Relaxed crystal structures

Y2Au3Al5 (Ibam), relaxed in r2SCAN:
{"group": "Ibam", "cell": {"a": 10.82, "b": 11.814, "c": 6.058}, "sites": [["Y", "8j", 0.2401, 0.3699, 0], ["Au", "4a", 0, 0, 0.25], ["Au", "8j", 0.1296, 0.6292, 0], ["Al", "4b", 0.5, 0, 0.25], ["Al", "8g", 0, 0.2428, 0.25], ["Al", "8j", 0.1447, 0.1131, 0]]}

Y2Pt5Ge3 (Ibam), relaxed in r2SCAN:
{"group": "Ibam", "cell": {"a": 11.198, "b": 11.409, "c": 5.697}, "sites": [["Y", "8j", 0.2291, 0.1343, 0], ["Pt", "4a", 0, 0, 0.25], ["Pt", "8g", 0, 0.2634, 0.25], ["Pt", "8j", 0.1657, 0.3996, 0], ["Ge", "4b", 0.5, 0, 0.25], ["Ge", "8j", 0.1237, 0.8656, 0]]}

Y2Pt5Ge3 (C2/c), no spin, relaxed in r2SCAN:
{"group": "C2/c", "cell": {"a": 12.402, "b": 11.158, "c": 5.769, "beta": 114.99}, "sites": [["Y", "8f", 0.1373, 0.2306, 0.1556], ["Pt", "4e", 0, 0.0172, 0.25], ["Pt", "8f", 0.0945, 0.3371, 0.6497], ["Pt", "8f", 0.2356, 0.4832, 0.4958], ["Ge", "4e", 0, 0.4762, 0.25], ["Ge", "8f", 0.1322, 0.1242, 0.6524]]}

Y2Zn5Al3 (Ibam), relaxed in r2SCAN:
{"group": "Ibam", "cell": {"a": 10.612, "b": 11.703, "c": 5.848}, "sites": [["Y", "8j", 0.2463, 0.1247, 0], ["Zn", "4a", 0, 0, 0.25], ["Zn", "8g", 0, 0.2586, 0.25], ["Zn", "8j", 0.1404, 0.3751, 0], ["Al", "4b", 0.5, 0, 0.25], ["Al", "8j", 0.1319, 0.8716, 0]]}

Y2Pd3Al5 (Ibam), relaxed in r2SCAN:
{"group": "Ibam", "cell": {"a": 10.222, "b": 12.674, "c": 5.684}, "sites": [["Y", "8j", 0.2225, 0.3547, 0], ["Pd", "4a", 0, 0, 0.25], ["Pd", "8j", 0.0953, 0.6431, 0], ["Al", "4b", 0.5, 0, 0.25], ["Al", "8g", 0, 0.2091, 0.25], ["Al", "8j", 0.17, 0.0923, 0]]}

Y2Cu3Al5 (Ibam), relaxed in r2SCAN:
{"group": "Ibam", "cell": {"a": 10.356, "b": 11.603, "c": 5.833}, "sites": [["Y", "8j", 0.2436, 0.3686, 0], ["Cu", "4a", 0, 0, 0.25], ["Cu", "8j", 0.1275, 0.6271, 0], ["Al", "4b", 0.5, 0, 0.25], ["Al", "8g", 0, 0.2472, 0.25], ["Al", "8j", 0.145, 0.1087, 0]]}

Y2Ni5Si3 (Ibam), relaxed in r2SCAN:
{"group": "Ibam", "cell": {"a": 9.4, "b": 11.296, "c": 5.507}, "sites": [["Y", "8j", 0.2444, 0.3722, 0], ["Ni", "4a", 0, 0, 0.25], ["Ni", "8g", 0, 0.2329, 0.25], ["Ni", "8j", 0.1229, 0.6233, 0], ["Si", "4b", 0.5, 0, 0.25], ["Si", "8j", 0.1354, 0.1188, 0]]}

Y2Ir3Al5 (Ibam), relaxed in r2SCAN:
{"group": "Ibam", "cell": {"a": 9.838, "b": 12.739, "c": 5.686}, "sites": [["Y", "8j", 0.2245, 0.3534, 0], ["Ir", "4a", 0, 0, 0.25], ["Ir", "8j", 0.0888, 0.6508, 0], ["Al", "4b", 0.5, 0, 0.25], ["Al", "8g", 0, 0.2024, 0.25], ["Al", "8j", 0.1787, 0.0831, 0]]}

Y2Pt3Al5 (Ibam), relaxed in r2SCAN:
{"group": "Ibam", "cell": {"a": 10.375, "b": 12.342, "c": 5.736}, "sites": [["Y", "8j", 0.2252, 0.3593, 0], ["Pt", "4a", 0, 0, 0.25], ["Pt", "8j", 0.1095, 0.64, 0], ["Al", "4b", 0.5, 0, 0.25], ["Al", "8g", 0, 0.2189, 0.25], ["Al", "8j", 0.1617, 0.0973, 0]]}
